Relaxed crystal structures

LaCu12Be (Fm-3c), relaxed in r2SCAN+rVV10:
{"group": "Fm-3c", "cell": {"a": 11.338}, "sites": [["La", "8a", 0.25, 0.25, 0.25], ["Cu", "96i", 0, 0.1148, 0.1771], ["Be", "8b", 0, 0, 0]]}

LaBe13 (Fm-3c), relaxed in r2SCAN+rVV10:
{"group": "Fm-3c", "cell": {"a": 10.399}, "sites": [["La", "8a", 0.25, 0.25, 0.25], ["Be", "96i", 0, 0.1118, 0.1751], ["Be", "8b", 0, 0, 0]]}

LaCu13 (Fm-3c), relaxed in r2SCAN+rVV10:
{"group": "Fm-3c", "cell": {"a": 11.426}, "sites": [["La", "8a", 0.25, 0.25, 0.25], ["Cu", "96i", 0, 0.1164, 0.1798], ["Cu", "8b", 0, 0, 0]]}

LaNi12Be (Fm-3c), relaxed in r2SCAN+rVV10:
{"group": "Fm-3c", "cell": {"a": 11.046}, "sites": [["La", "8a", 0.25, 0.25, 0.25], ["Ni", "96i", 0, 0.1129, 0.1781], ["Be", "8b", 0, 0, 0]]}

LaNiBe12 (Fm-3c), relaxed in r2SCAN+rVV10:
{"group": "Fm-3c", "cell": {"a": 10.514}, "sites": [["La", "8a", 0.25, 0.25, 0.25], ["Be", "96i", 0, 0.1128, 0.1758], ["Ni", "8b", 0, 0, 0]]}

LaOsBe12 (Fm-3c), relaxed in r2SCAN+rVV10:
{"group": "Fm-3c", "cell": {"a": 10.756}, "sites": [["La", "8a", 0.25, 0.25, 0.25], ["Be", "96i", 0, 0.1173, 0.1771], ["Os", "8b", 0, 0, 0]]}

LaPtBe12 (Fm-3c), relaxed in r2SCAN+rVV10:
{"group": "Fm-3c", "cell": {"a": 10.744}, "sites": [["La", "8a", 0.25, 0.25, 0.25], ["Be", "96i", 0, 0.117, 0.1797], ["Pt", "8b", 0, 0, 0]]}

LaNi13 (Fm-3c), relaxed in r2SCAN+rVV10:
{"group": "Fm-3c", "cell": {"a": 11.128}, "sites": [["La", "8a", 0.25, 0.25, 0.25], ["Ni", "96i", 0, 0.1148, 0.1801], ["Ni", "8b", 0, 0, 0]]}

LaZn13 (Fm-3c), relaxed in r2SCAN+rVV10:
{"group": "Fm-3c", "cell": {"a": 11.991}, "sites": [["La", "8a", 0.25, 0.25, 0.25], ["Zn", "96i", 0, 0.1206, 0.1786], ["Zn", "8b", 0, 0, 0]]}
